Relaxed structures from a DFT study of P on In's site in InAl7N8 (Cm)

They can include metastable forms and reference structures, such as a clean host or a free molecule. Learned potentials proposed many of the starting structures, and made any amorphous part.

A periodic cell (Al28In3N32P, charge +2), relaxed in r2SCAN:
64
Lattice="-5.0701 6.3149 5.4776 5.0701 6.3149 -5.4776 -5.1002 6.3149 -5.4806" pbc="T T T"
Al -0.006 11.093 -8.203
N -0.714 9.524 -7.483
Al -2.606 9.496 -7.325
Al -2.526 12.629 -7.303
N -0.599 12.629 -7.279
Al -2.606 15.764 -7.325
P -5.084 6.316 -5.47
N -3.386 6.315 -5.467
Al -0.061 6.315 -5.461
N 1.866 6.315 -5.454
N 2.127 9.444 -5.458
N -3.158 9.484 -5.463
In -0.016 9.49 -5.479
In -5.1 12.629 -5.475
N -2.982 12.63 -5.474
Al -5.084 15.804 -5.497
N -3.158 15.775 -5.463
N -5.63 7.687 -4.657
N -5.63 17.573 -4.658
Al 2.52 7.846 -4.558
N -0.742 7.77 -4.506
Al -2.614 7.92 -4.518
N -5.734 10.879 -4.469
Al -2.544 11.069 -4.511
Al -2.544 14.19 -4.511
N -5.734 14.38 -4.469
N -0.657 11.186 -4.395
Al -0.027 4.766 -2.755
N 1.916 4.762 -2.756
Al -0.027 7.864 -2.755
N 1.917 7.867 -2.756
N -3.188 4.721 -2.713
Al -5.076 7.852 -2.725
N -3.188 7.91 -2.713
Al -5.101 11.026 -2.717
Al 0.019 11.036 -2.667
N -3.161 11.058 -2.69
Al -5.1 14.234 -2.718
N -3.161 14.202 -2.69
N -0.706 6.315 -1.963
N -5.784 9.421 -2.005
Al -7.651 12.63 -1.855
Al -2.501 3.157 -1.823
N -0.579 3.171 -1.824
Al -2.588 6.315 -1.818
Al -2.501 9.473 -1.823
N -0.579 9.458 -1.823
N -5.733 12.63 -1.809
Al -2.616 12.63 -1.77
N -0.568 12.629 -1.576
Al 0.017 3.141 -0.017
N -3.128 6.315 0.038
In -5.085 9.454 -0.002
N -2.943 9.5 0.019
Al -5.084 6.315 0.067
Al -2.55 11.098 0.92
Al -2.519 4.72 0.958
Al -2.519 7.91 0.958
Al -7.684 11.024 0.959
N -5.813 11.174 0.972
N -5.727 7.759 1.083
N -3.162 4.741 2.773
Al -5.05 7.908 2.811
N -3.162 7.888 2.773

A periodic cell (Al28In3N32P), relaxed in r2SCAN:
64
Lattice="-5.0701 6.3149 5.4776 5.0701 6.3149 -5.4776 -5.1002 6.3149 -5.4806" pbc="T T T"
Al -0.029 11.096 -8.254
N -0.714 9.517 -7.494
Al -2.606 9.468 -7.311
Al -2.51 12.63 -7.285
N -0.586 12.63 -7.275
Al -2.606 15.791 -7.311
N 1.759 6.315 -5.451
Al -5.104 9.391 -5.468
N -3.154 9.453 -5.451
In 0.008 9.537 -5.506
N 2.122 9.468 -5.475
In -5.104 12.629 -5.461
N -2.984 12.63 -5.458
N -3.154 15.806 -5.45
Al -5.104 15.868 -5.468
Al -0.324 6.315 -5.444
N -5.803 7.725 -4.621
Al 2.419 7.839 -4.553
N -5.803 17.534 -4.621
Al -2.468 7.877 -4.542
N -5.736 10.864 -4.493
Al -2.541 11.051 -4.511
Al -2.541 14.209 -4.511
N -5.736 14.395 -4.493
N -0.582 7.901 -4.412
N -0.66 11.201 -4.4
Al -5.099 7.848 -2.777
Al -5.072 11.011 -2.758
Al -5.072 14.248 -2.758
N -3.189 4.73 -2.745
Al 0.017 4.733 -2.694
N 1.928 4.757 -2.697
N -3.189 7.9 -2.745
Al 0.017 7.897 -2.694
N 1.927 7.873 -2.697
N -3.162 11.021 -2.71
N -3.162 14.239 -2.71
Al -0.012 11.084 -2.647
N -0.7 6.315 -1.958
N -5.784 9.427 -2.016
N -5.593 12.63 -1.967
N -0.573 3.142 -1.794
Al -2.493 3.17 -1.834
Al -2.592 6.315 -1.843
Al -2.493 9.46 -1.834
N -0.573 9.488 -1.794
Al -7.522 12.63 -1.835
Al -2.724 12.63 -1.765
N -0.766 12.63 -1.636
N -3.123 6.315 0.028
In -5.063 9.407 -0.028
N -2.948 9.476 0.002
N -7.413 12.63 -0.019
P -0.078 12.629 -0.002
Al -5.08 6.315 0.065
Al -7.538 11.068 0.936
Al -2.651 11.106 0.925
Al -2.519 4.719 0.961
Al -2.519 7.911 0.961
N -5.731 7.744 1.078
N -5.652 11.044 1.066
N -3.17 4.763 2.772
Al -5.082 7.86 2.831
N -3.17 7.867 2.772

A periodic cell (Al28In3N32P, charge +1, atomic moments summing to 0.7 μB), relaxed in r2SCAN:
64
Lattice="-5.0701 6.3149 5.4776 5.0701 6.3149 -5.4776 -5.1002 6.3149 -5.4806" pbc="T T T"
Al -0.005 11.091 -8.228
N -0.71 9.521 -7.487
Al -2.603 9.478 -7.314
Al -2.51 12.63 -7.295
N -0.584 12.63 -7.281
Al -2.603 15.782 -7.314
N -2.898 6.315 -5.459
Al -0.098 6.315 -5.451
N 1.841 6.315 -5.452
Al -5.084 9.431 -5.483
N -3.148 9.471 -5.453
In 0 9.51 -5.491
N 2.129 9.457 -5.465
In -5.095 12.629 -5.473
N -2.977 12.63 -5.468
Al -5.084 15.829 -5.483
N -3.148 15.788 -5.453
N -5.717 7.715 -4.638
N -5.717 17.545 -4.638
N -0.647 7.815 -4.472
Al -2.526 7.89 -4.531
Al 2.48 7.852 -4.55
N -5.731 10.878 -4.477
Al -2.54 11.059 -4.514
Al -2.54 14.2 -4.514
N -5.731 14.381 -4.477
N -0.655 11.191 -4.4
Al -5.075 7.853 -2.75
N -3.177 4.72 -2.724
Al 0.002 4.752 -2.73
N 1.928 4.758 -2.726
N -3.177 7.91 -2.724
Al 0.002 7.878 -2.729
N 1.928 7.872 -2.726
Al -5.085 11.019 -2.733
N -3.163 11.04 -2.702
Al 0.011 11.06 -2.662
Al -5.085 14.241 -2.732
N -3.163 14.22 -2.702
N -0.696 6.315 -1.963
N -5.781 9.424 -2.01
N -5.654 12.63 -1.853
Al -2.493 3.162 -1.827
N -0.57 3.158 -1.813
Al -2.584 6.315 -1.832
Al -2.493 9.468 -1.827
N -0.57 9.471 -1.813
Al -7.577 12.63 -1.813
Al -2.671 12.63 -1.781
N -0.698 12.63 -1.637
N -3.123 6.315 0.032
In -5.071 9.434 -0.014
N -2.942 9.487 0.013
P -0.105 12.63 -0.017
Al -5.079 6.315 0.063
Al -7.596 11.055 0.947
Al -2.59 11.093 0.928
Al -2.516 4.722 0.962
Al -2.516 7.908 0.962
N -5.718 11.129 1.005
N -5.724 7.753 1.077
N -3.158 4.758 2.774
Al -5.059 7.885 2.815
N -3.158 7.872 2.774

A periodic cell (Al56In7N64P, charge +2), relaxed in r2SCAN:
128
Lattice="-10.1702 -6.3149 -0.003 10.1702 -6.3149 0.003 0.0301 -6.3149 10.9582" pbc="T T T"
P -0.003 -12.63 0.016
In -5.079 -9.459 0.007
N -2.94 -9.499 0.016
N 1.915 -9.478 0.017
N -8.474 -6.315 0.009
Al -5.105 -6.315 0.028
N -3.157 -6.315 0.027
In -0.001 -6.315 0.004
N 2.111 -6.315 0.004
Al 5.018 -6.315 0.03
N 6.968 -6.315 0.026
In -5.078 -3.171 0.006
N 1.915 -3.153 0.017
N -2.94 -3.131 0.017
N -0.548 -11.253 0.823
N -0.548 -1.376 0.824
Al -2.566 -11.098 0.927
Al 7.604 -7.847 0.93
Al 2.477 -11.031 0.963
N -0.649 -8.061 1
Al -7.693 -7.915 0.96
Al -2.531 -7.906 0.955
Al 2.542 -7.89 0.957
N -5.821 -7.754 0.986
N 4.42 -7.79 1.01
N -5.821 -4.875 0.986
N 4.419 -4.839 1.011
Al -2.531 -4.724 0.955
Al 2.542 -4.74 0.958
N -0.649 -4.569 1.001
N -3.154 -11.076 2.733
Al 5.051 -11.074 2.742
Al -5.119 -7.871 2.739
N -3.195 -7.878 2.744
Al -0.001 -7.918 2.748
Al 5.077 -7.875 2.749
N 7.017 -7.869 2.737
N -3.195 -4.752 2.744
Al 5.077 -4.754 2.749
Al -0.001 -4.712 2.748
Al 0.004 -14.178 2.753
Al 0.004 -11.082 2.752
N 1.892 -11.037 2.759
N -8.278 -7.908 2.757
N 1.906 -7.912 2.761
N 1.906 -4.718 2.762
N -0.712 -9.506 3.465
N -5.803 -6.315 3.516
N 4.386 -6.315 3.518
N -0.712 -3.123 3.466
Al -2.608 -9.473 3.635
Al 7.562 -9.472 3.638
Al -2.508 -6.315 3.643
Al -2.501 -12.63 3.658
N -0.582 -12.629 3.657
Al 2.49 -12.63 3.662
Al -7.58 -9.48 3.654
N -5.657 -9.471 3.653
Al 2.59 -9.465 3.656
N 4.514 -9.473 3.656
N -0.579 -6.315 3.659
Al 2.493 -6.315 3.651
N -2.96 -12.63 5.481
Al -0.011 -12.629 5.521
N 1.939 -12.63 5.502
N -8.056 -9.472 5.478
Al -5.09 -9.47 5.51
N -3.129 -9.466 5.498
In -0.002 -9.46 5.465
N 2.114 -9.473 5.481
Al 5.08 -9.475 5.513
N 7.041 -9.478 5.501
In -5.064 -6.315 5.469
N -2.948 -6.315 5.478
Al -0.001 -6.314 5.526
N 1.943 -6.315 5.505
In 5.096 -6.315 5.48
In -0.002 -3.169 5.466
Al -2.53 -14.206 6.432
Al 2.564 -14.21 6.431
Al -2.53 -11.053 6.432
Al 7.65 -11.061 6.44
Al -7.609 -11.046 6.422
Al 2.564 -11.049 6.431
Al -2.52 -7.883 6.437
Al 2.561 -7.899 6.425
N -0.65 -14.102 6.487
N -0.65 -11.156 6.487
N -5.733 -10.935 6.493
N 4.448 -10.937 6.495
N -5.723 -8.007 6.493
N 4.436 -8.01 6.496
N -0.637 -7.756 6.554
N -0.637 -4.873 6.554
N -3.178 -14.224 8.248
Al 0.01 -14.184 8.225
N 1.922 -14.192 8.24
Al 5.102 -14.219 8.236
N -8.246 -11.062 8.247
Al 0.009 -11.076 8.225
N 1.921 -11.068 8.239
Al -5.098 -11.034 8.239
N -3.178 -11.036 8.248
Al 5.101 -11.041 8.236
N 1.924 -7.883 8.25
Al 5.072 -7.911 8.242
Al 0.037 -17.354 8.283
N 7.044 -11.055 8.262
N -3.126 -7.89 8.26
Al 0.037 -7.906 8.283
N -0.694 -12.63 9.005
N -5.764 -9.463 9.008
N 4.406 -9.482 9.011
Al -2.484 -15.78 9.128
N -0.564 -15.783 9.139
Al 2.523 -15.772 9.125
Al -7.627 -12.63 9.108
Al -2.58 -12.63 9.126
Al 2.604 -12.63 9.126
N 4.527 -12.63 9.139
Al -2.484 -9.479 9.129
N -0.564 -9.476 9.139
Al 2.522 -9.488 9.125
N -5.712 -12.63 9.172
Al 7.568 -12.63 9.187
N -0.546 -6.315 9.384
Al 0.026 -15.809 10.94
Al 0.026 -9.451 10.94

A periodic cell (Al56In7N64P), relaxed in r2SCAN:
128
Lattice="-10.1702 -6.3149 -0.003 10.1702 -6.3149 0.003 0.0301 -6.3149 10.9582" pbc="T T T"
N -2.948 -9.501 0.009
Al -0.032 -9.535 0.011
N 1.905 -9.499 0.029
Al -5.396 -6.315 0.036
N -3.178 -6.315 0.035
In -0.046 -6.315 0.011
N 2.081 -6.315 0.009
Al 4.975 -6.315 0.043
N 6.899 -6.315 0.032
N -2.947 -3.129 0.01
Al -0.032 -3.095 0.012
N 1.905 -3.131 0.029
N -0.691 -11.217 0.863
Al -2.608 -11.096 0.936
Al 2.617 -11.069 0.94
Al -7.554 -7.875 0.937
Al 7.562 -7.848 0.94
N -0.691 -1.413 0.863
N -0.671 -8.067 1.006
Al -2.575 -7.889 0.95
Al 2.511 -7.905 0.954
N 4.385 -7.785 1.02
N 4.386 -4.845 1.021
Al -2.576 -4.741 0.951
Al 2.512 -4.725 0.954
N -0.671 -4.563 1.006
N -5.662 -7.877 1.074
N -5.662 -4.752 1.073
Al -0.002 -14.169 2.71
Al -0.002 -11.091 2.71
N 1.899 -11.046 2.735
N -8.272 -7.9 2.732
Al -0.017 -7.928 2.747
Al -0.017 -4.702 2.747
N -3.19 -11.074 2.754
Al 5.112 -11.055 2.787
Al -5.058 -7.89 2.784
N -3.149 -7.878 2.788
N 1.893 -7.916 2.767
Al 5.05 -7.88 2.758
N 6.979 -7.871 2.757
N -3.149 -4.752 2.788
Al 5.051 -4.751 2.758
N 1.893 -4.714 2.767
N -0.704 -9.521 3.475
N -5.783 -6.315 3.521
N 4.364 -6.315 3.526
N -0.705 -3.109 3.476
Al 2.498 -12.63 3.637
Al -7.588 -9.464 3.646
Al -2.595 -9.483 3.644
Al 2.583 -9.481 3.648
Al 7.575 -9.462 3.648
Al -2.51 -12.63 3.655
N -0.587 -12.63 3.655
N -5.662 -9.476 3.682
N 4.508 -9.469 3.685
Al -2.485 -6.315 3.667
N -0.565 -6.315 3.672
Al 2.475 -6.315 3.652
N -2.96 -12.63 5.485
Al -0.008 -12.629 5.508
N 1.94 -12.63 5.494
In 5.099 -12.63 5.482
N -8.061 -9.474 5.478
Al -5.094 -9.47 5.513
N -3.129 -9.467 5.505
In -0.003 -9.455 5.47
N 2.109 -9.471 5.481
Al 5.076 -9.475 5.516
N 7.041 -9.477 5.508
N -2.955 -6.315 5.497
Al -0.004 -6.315 5.537
N 1.937 -6.315 5.508
In 5.093 -6.315 5.484
In -0.003 -3.174 5.47
Al -2.518 -14.206 6.435
Al 2.548 -14.213 6.433
Al -2.518 -11.053 6.435
Al -7.614 -11.048 6.434
Al 2.547 -11.047 6.433
Al 2.556 -7.897 6.437
N -0.641 -14.1 6.484
N -0.641 -11.159 6.484
Al 7.639 -11.058 6.454
N -5.735 -10.926 6.479
N 4.431 -10.938 6.494
N -5.74 -8.006 6.491
N 4.435 -8.018 6.482
Al -2.531 -7.885 6.451
N -0.648 -7.758 6.555
N -0.649 -4.871 6.555
N -3.145 -14.245 8.236
Al -0.008 -14.19 8.237
N 1.908 -14.199 8.243
Al 5.068 -14.227 8.237
N -8.259 -11.084 8.247
Al -0.008 -11.069 8.237
N 1.908 -11.061 8.243
Al -5.056 -11.029 8.21
N -3.144 -11.014 8.236
Al 5.067 -11.033 8.238
N 1.912 -7.861 8.25
Al 5.114 -7.917 8.213
Al 0.013 -17.397 8.305
N 6.994 -11.044 8.258
N -3.175 -7.901 8.255
Al 0.014 -7.863 8.305
N -5.566 -12.63 9.026
N -0.713 -12.63 9.001
N -5.786 -9.479 8.994
N 4.384 -9.466 8.998
Al -2.48 -15.792 9.133
N -0.564 -15.798 9.144
Al 2.495 -15.801 9.137
Al -7.5 -12.63 9.125
Al 2.574 -12.63 9.131
N 4.494 -12.63 9.139
Al -2.48 -9.467 9.134
N -0.564 -9.461 9.145
Al 2.494 -9.459 9.137
Al -2.625 -12.63 9.155
Al 7.505 -12.629 9.183
N -0.731 -6.315 9.316
In 5.137 -15.76 10.943
N -7.414 -12.63 10.939
In 5.136 -9.499 10.943
P 10.124 -12.63 10.96

A periodic cell (Al56In7N64P, charge +1, atomic moments summing to 0.7 μB), relaxed in r2SCAN:
128
Lattice="-10.1702 -6.3149 -0.003 10.1702 -6.3149 0.003 0.0301 -6.3149 10.9582" pbc="T T T"
N -2.95 -9.498 0.015
Al -0.011 -9.517 0.001
N 1.916 -9.486 0.032
In 5.095 -9.464 0.002
N -7.972 -6.315 0.022
Al -5.128 -6.315 0.041
N -3.148 -6.315 0.035
In -0.015 -6.315 0.014
N 2.1 -6.315 0.013
Al 4.989 -6.316 0.043
N 6.923 -6.315 0.032
In 5.095 -3.166 0.002
N -2.95 -3.132 0.016
Al -0.011 -3.113 0.002
N 1.916 -3.143 0.032
N -0.641 -11.232 0.847
N -0.642 -1.399 0.848
Al -2.6 -11.095 0.937
Al 7.57 -7.85 0.94
Al 2.562 -11.062 0.953
N -0.653 -8.064 1.007
Al -7.608 -7.882 0.951
Al -2.54 -7.907 0.96
Al 2.524 -7.898 0.963
N -5.723 -7.797 1.02
N 4.4 -7.789 1.025
N -5.723 -4.833 1.02
N 4.4 -4.841 1.024
Al -2.54 -4.722 0.961
Al 2.524 -4.731 0.964
N -0.653 -4.566 1.007
Al 0.004 -14.172 2.733
N -3.178 -11.075 2.749
Al 0.004 -11.087 2.731
N 1.9 -11.037 2.753
N -8.271 -7.908 2.75
Al -5.085 -7.876 2.761
N -3.168 -7.88 2.769
Al -0.006 -7.924 2.753
N 1.9 -7.912 2.772
Al 5.061 -7.877 2.763
N 6.992 -7.87 2.753
Al -5.086 -4.754 2.761
N -3.169 -4.75 2.769
Al 5.061 -4.753 2.763
Al -0.006 -4.706 2.753
N 1.9 -4.717 2.772
N -0.707 -9.515 3.472
N -5.793 -6.315 3.523
N 4.37 -6.315 3.529
N -0.708 -3.115 3.473
Al -2.601 -9.481 3.646
Al 7.569 -9.464 3.649
Al -2.506 -12.63 3.658
N -0.583 -12.629 3.659
Al 2.492 -12.63 3.652
Al -7.586 -9.471 3.656
N -5.661 -9.47 3.667
Al 2.584 -9.473 3.658
N 4.509 -9.475 3.671
Al -2.498 -6.315 3.661
N -0.574 -6.315 3.667
Al 2.479 -6.315 3.661
N -2.959 -12.63 5.486
Al -0.01 -12.629 5.518
N 1.939 -12.629 5.503
N -8.057 -9.476 5.485
Al -5.095 -9.471 5.516
N -3.132 -9.468 5.506
In -0.002 -9.456 5.469
N 2.113 -9.468 5.488
Al 5.075 -9.473 5.519
N 7.038 -9.476 5.51
In -5.069 -6.315 5.478
N -2.954 -6.315 5.492
Al -0.005 -6.315 5.534
N 1.937 -6.315 5.515
In 5.096 -6.315 5.485
In -0.002 -3.174 5.469
Al -2.524 -14.206 6.438
Al 2.552 -14.213 6.436
Al -2.524 -11.053 6.438
Al -7.616 -11.05 6.441
Al 2.552 -11.046 6.437
Al -2.529 -7.886 6.448
Al 2.554 -7.894 6.443
N -0.645 -14.102 6.49
N -0.645 -11.157 6.49
Al 7.641 -11.059 6.451
N -5.735 -10.934 6.495
N 4.434 -10.936 6.495
N -5.736 -8.008 6.492
N 4.435 -8.01 6.498
N -0.646 -7.758 6.555
N -0.646 -4.872 6.555
N -3.163 -14.232 8.248
Al 0.002 -14.189 8.235
N 1.914 -14.195 8.247
Al 5.074 -14.226 8.239
Al 0.001 -11.07 8.235
N 1.913 -11.064 8.247
Al -5.08 -11.034 8.235
N -3.163 -11.027 8.248
Al 5.074 -11.033 8.239
Al 5.09 -7.911 8.238
Al 0.019 -17.377 8.295
N -8.256 -11.079 8.257
N 7.004 -11.044 8.26
N -3.166 -7.901 8.257
Al 0.019 -7.883 8.294
N 1.914 -7.866 8.259
N -0.697 -12.63 9.008
N -5.78 -9.474 9.007
N 4.389 -9.471 9.01
Al -2.484 -15.789 9.133
N -0.565 -15.791 9.148
Al 2.502 -15.79 9.137
N -5.63 -12.63 9.137
Al -2.588 -12.63 9.135
Al 2.587 -12.629 9.134
N 4.508 -12.63 9.143
Al -2.484 -9.47 9.134
N -0.565 -9.468 9.148
Al 2.502 -9.469 9.137
Al -7.557 -12.63 9.157
Al 7.508 -12.63 9.178
N -0.696 -6.315 9.324
P 10.078 -12.631 10.948

A periodic cell (Al28In3N32P), relaxed in r2SCAN:
64
Lattice="-5.0701 6.3149 5.4776 5.0701 6.3149 -5.4776 -5.1002 6.3149 -5.4806" pbc="T T T"
Al -0.056 11.042 -8.249
N -0.71 9.465 -7.428
Al -2.594 9.479 -7.321
Al -2.521 12.601 -7.29
Al -2.614 15.742 -7.299
N -0.601 12.595 -7.235
N -3.3 6.347 -5.493
Al -0.054 6.291 -5.456
In -0.008 9.486 -5.459
In -5.087 12.581 -5.482
N -2.97 12.62 -5.454
N -3.163 15.746 -5.453
N 1.86 6.275 -5.436
N 2.121 9.41 -5.449
N -3.106 9.508 -5.445
Al -0.014 12.621 -5.383
Al -5.127 15.816 -5.423
N -5.71 7.718 -4.548
N -0.705 7.758 -4.485
Al 2.527 7.802 -4.534
Al -2.566 7.923 -4.518
N -5.719 10.83 -4.49
Al -2.525 11.066 -4.49
Al -2.534 14.186 -4.492
N -5.731 14.292 -4.469
N -5.69 17.327 -4.521
N -0.642 11.173 -4.364
Al -0.053 4.779 -2.779
N -3.217 4.712 -2.7
N 1.889 4.746 -2.737
Al -5.098 7.806 -2.722
N 1.906 7.846 -2.728
N -3.195 7.888 -2.721
Al -0.023 7.857 -2.727
Al -5.1 10.977 -2.732
N -3.173 11.028 -2.686
Al -5.101 14.207 -2.717
N -3.169 14.179 -2.677
Al 0.007 11.027 -2.616
N -0.723 6.314 -1.959
N -5.792 9.392 -1.988
N -0.637 3.239 -1.868
Al -7.608 12.624 -1.868
Al -2.527 3.161 -1.828
Al -2.608 6.288 -1.821
Al -2.506 9.448 -1.811
N -0.586 9.427 -1.805
N -5.705 12.592 -1.819
Al -2.608 12.595 -1.749
N -0.648 12.571 -1.658
P 0.233 0.671 -0.369
Al 0.049 3.066 -0.079
N -3.128 6.279 0.042
In -5.102 9.456 0.024
N -2.975 9.459 0.011
Al -2.509 7.883 0.942
Al -7.776 11.039 0.948
Al -2.444 11.052 0.935
Al -2.505 4.681 0.959
N -5.865 11.18 0.961
N -5.714 7.758 1.115
N -3.124 7.878 2.738
N -3.156 4.724 2.782
Al -5.03 7.928 2.883

A periodic cell (Al56In7N64P), relaxed in r2SCAN:
128
Lattice="-10.1702 -6.3149 -0.003 10.1702 -6.3149 0.003 0.0301 -6.3149 10.9582" pbc="T T T"
N -2.968 -9.509 0.015
In -5.099 -9.443 0.018
N 1.976 -9.43 0.021
Al -5.109 -6.314 0.032
N -3.163 -6.331 0.026
In -0.002 -6.339 0.002
N 2.114 -6.303 0.005
Al 5.045 -6.311 0.045
N 6.972 -6.336 0.04
N -2.956 -3.159 0.011
N 1.916 -3.161 0.017
In -5.062 -3.148 0.007
Al -0.046 -3.103 0.058
N -0.618 -11.197 0.916
Al -2.557 -11.117 0.937
Al -7.779 -7.883 0.946
Al -2.517 -7.926 0.943
Al 7.73 -7.877 0.945
Al 2.531 -11.005 0.957
N -0.636 -8.089 0.981
Al 2.557 -7.867 0.963
N 4.427 -7.778 1.024
N -5.858 -7.74 0.983
N -5.778 -4.855 0.993
N 4.415 -4.835 1.016
Al -2.523 -4.736 0.953
Al 2.533 -4.726 0.958
N -0.649 -4.636 1.017
N -0.598 -1.607 0.97
N -3.169 -11.077 2.749
Al -0.007 -11.112 2.738
Al -5.127 -7.864 2.722
N -3.193 -7.88 2.739
Al -0.003 -7.939 2.734
Al -5.1 -4.755 2.744
Al -0.03 -1.587 2.706
N 1.9 -11.036 2.751
N -8.276 -7.905 2.773
N 1.908 -7.909 2.767
Al 5.097 -7.871 2.756
N 7.009 -7.88 2.762
N -3.184 -4.758 2.755
Al 5.074 -4.753 2.754
Al -0.008 -4.723 2.763
N 1.907 -4.719 2.769
N -0.708 -9.52 3.474
N -5.798 -6.309 3.515
N 4.379 -6.314 3.523
N -0.702 -3.165 3.536
Al -7.586 -9.464 3.646
N -5.656 -9.463 3.647
Al -2.603 -9.477 3.634
Al -2.496 -6.321 3.648
Al -2.49 -12.64 3.656
N -0.576 -12.645 3.684
Al 2.485 -12.634 3.655
Al 2.588 -9.469 3.655
N 4.513 -9.473 3.66
Al 7.582 -9.475 3.653
N -0.57 -6.34 3.674
Al 2.488 -6.313 3.657
In -5.063 -12.629 5.474
N -2.954 -12.624 5.487
Al -0.005 -12.623 5.515
N 1.949 -12.619 5.505
N -8.036 -9.46 5.476
Al -5.08 -9.456 5.499
N -3.121 -9.459 5.501
In -0.001 -9.45 5.464
N 2.118 -9.466 5.484
Al 5.084 -9.474 5.516
N 7.038 -9.476 5.519
In -5.052 -6.306 5.466
N -2.937 -6.31 5.488
N 1.949 -6.309 5.512
In 0.017 -3.175 5.498
Al 0 -6.309 5.551
Al -2.522 -14.2 6.436
Al 2.572 -14.201 6.428
Al -7.587 -11.032 6.409
Al -2.519 -11.049 6.436
Al 2.565 -11.042 6.435
Al 2.555 -7.893 6.436
N -0.645 -14.087 6.478
N -0.64 -11.149 6.49
Al 7.672 -11.056 6.462
N -5.709 -10.924 6.479
N 4.449 -10.935 6.5
N -5.713 -7.997 6.49
N 4.434 -8.006 6.492
Al -2.508 -7.879 6.45
N -0.628 -7.762 6.566
N -0.618 -4.865 6.586
N -3.191 -14.212 8.241
N 1.925 -14.175 8.234
Al 5.109 -14.212 8.237
Al 0.002 -14.147 8.213
Al 0.009 -11.057 8.237
N 1.924 -11.062 8.239
N -8.196 -11.038 8.208
Al -5.083 -11.025 8.231
N -3.17 -11.031 8.244
Al 5.102 -11.037 8.245
Al 5.072 -7.907 8.239
N 7.03 -11.053 8.27
N -3.135 -7.893 8.26
Al 0.023 -7.896 8.323
N 1.928 -7.868 8.259
Al 0.065 -17.315 8.35
N -0.699 -12.607 9.003
N -5.75 -9.457 9.002
N 4.4 -9.474 9.011
Al -2.498 -15.767 9.128
Al 2.54 -15.758 9.12
N -0.61 -15.692 9.091
Al -7.58 -12.605 9.095
Al -2.583 -12.626 9.127
Al 2.608 -12.62 9.132
N 4.529 -12.627 9.147
Al -2.471 -9.477 9.141
Al 2.509 -9.479 9.14
N -5.677 -12.621 9.159
Al 7.591 -12.639 9.206
N -0.559 -9.488 9.154
N -0.622 -6.35 9.289
P 0.261 -18.249 10.578
Al 0.063 -15.853 10.882
N -8.343 -12.575 10.939

A periodic cell (Al28In3N32P, charge +2), relaxed in HSE06:
64
Lattice="-5.0701 6.3149 5.4776 5.0701 6.3149 -5.4776 -5.1002 6.3149 -5.4806" pbc="T T T"
Al -0.006 11.097 -8.205
N -0.708 9.527 -7.478
Al -2.602 9.498 -7.326
Al -2.522 12.63 -7.303
N -0.593 12.63 -7.271
Al -2.602 15.762 -7.326
P -5.093 6.313 -5.455
N -3.396 6.315 -5.471
Al -0.065 6.315 -5.461
N 1.865 6.315 -5.455
N 2.12 9.44 -5.459
N -3.159 9.487 -5.465
In -0.016 9.489 -5.481
In -5.096 12.63 -5.474
N -2.983 12.63 -5.474
N -3.159 15.773 -5.465
N -5.63 7.696 -4.66
N -5.63 17.561 -4.658
Al 2.522 7.845 -4.556
N -0.746 7.775 -4.513
Al -2.62 7.919 -4.523
N -5.734 10.887 -4.472
Al -2.544 11.07 -4.508
Al -2.545 14.19 -4.508
N -5.735 14.373 -4.472
N -0.655 11.179 -4.395
Al -0.031 4.767 -2.761
N 1.914 4.764 -2.754
Al -0.031 7.862 -2.761
N 1.914 7.866 -2.755
N -3.188 4.72 -2.714
Al -5.076 7.848 -2.729
N -3.188 7.909 -2.715
Al -5.1 11.022 -2.719
Al 0.019 11.04 -2.665
N -3.159 11.059 -2.686
Al -5.101 14.237 -2.719
N -3.16 14.2 -2.686
N -0.701 6.315 -1.96
N -5.778 9.418 -2
Al -7.649 12.63 -1.852
Al -2.499 3.157 -1.822
N -0.576 3.172 -1.825
Al -2.586 6.315 -1.819
Al -2.499 9.473 -1.822
N -0.576 9.458 -1.825
N -5.73 12.629 -1.811
Al -2.61 12.63 -1.768
N -0.559 12.63 -1.566
Al 0.015 3.145 -0.016
N -3.125 6.315 0.038
In -5.087 9.456 -0.003
N -2.95 9.504 0.018
Al 0.015 9.484 -0.017
Al -5.082 6.314 0.075
Al -2.549 11.1 0.922
Al -2.521 4.716 0.956
Al -2.522 7.914 0.956
Al -7.69 11.025 0.955
N -5.816 11.17 0.965
N -5.726 7.765 1.081
N -3.16 4.742 2.773
Al -5.051 7.905 2.812
N -3.16 7.889 2.773

A periodic cell (Al28In3N32P), relaxed in HSE06:
64
Lattice="-5.0701 6.3149 5.4776 5.0701 6.3149 -5.4776 -5.1002 6.3149 -5.4806" pbc="T T T"
Al -0.03 11.095 -8.254
N -0.711 9.518 -7.487
Al -2.606 9.47 -7.311
Al -2.509 12.63 -7.287
N -0.584 12.63 -7.272
Al -2.606 15.79 -7.311
N 1.756 6.315 -5.451
Al -5.106 9.395 -5.468
N -3.155 9.454 -5.452
In 0.008 9.535 -5.503
N 2.118 9.47 -5.474
In -5.101 12.63 -5.461
N -2.987 12.63 -5.459
N -3.155 15.806 -5.452
Al -5.106 15.865 -5.468
Al -0.328 6.315 -5.444
N -5.796 7.728 -4.622
Al 2.423 7.836 -4.558
N -5.796 17.532 -4.622
Al -2.474 7.878 -4.539
N -5.733 10.87 -4.494
Al -2.542 11.05 -4.513
Al -2.542 14.209 -4.513
N -5.733 14.389 -4.494
N -0.588 7.903 -4.414
N -0.659 11.196 -4.404
Al -5.1 7.849 -2.776
Al -5.071 11.01 -2.756
Al -5.071 14.249 -2.756
N -3.189 4.731 -2.74
Al 0.019 4.737 -2.698
N 1.932 4.756 -2.701
N -3.189 7.899 -2.741
Al 0.019 7.893 -2.697
N 1.932 7.873 -2.701
N -3.159 11.023 -2.711
N -3.159 14.236 -2.711
Al -0.013 11.081 -2.649
N -0.698 6.315 -1.952
N -5.781 9.427 -2.01
N -5.598 12.63 -1.969
N -0.571 3.146 -1.796
Al -2.493 3.168 -1.832
Al -2.591 6.315 -1.84
Al -2.493 9.462 -1.832
N -0.572 9.483 -1.796
Al -7.526 12.63 -1.837
Al -2.72 12.63 -1.76
N -0.756 12.63 -1.639
N -3.122 6.315 0.031
In -5.062 9.41 -0.026
N -2.952 9.475 0.003
N -7.419 12.63 -0.019
P -0.101 12.63 -0.003
Al -5.079 6.314 0.068
Al -7.545 11.066 0.939
Al -2.647 11.109 0.919
Al -2.518 4.719 0.962
Al -2.518 7.911 0.962
N -5.729 7.748 1.074
N -5.658 11.042 1.064
N -3.171 4.76 2.773
Al -5.083 7.864 2.829
N -3.17 7.87 2.773
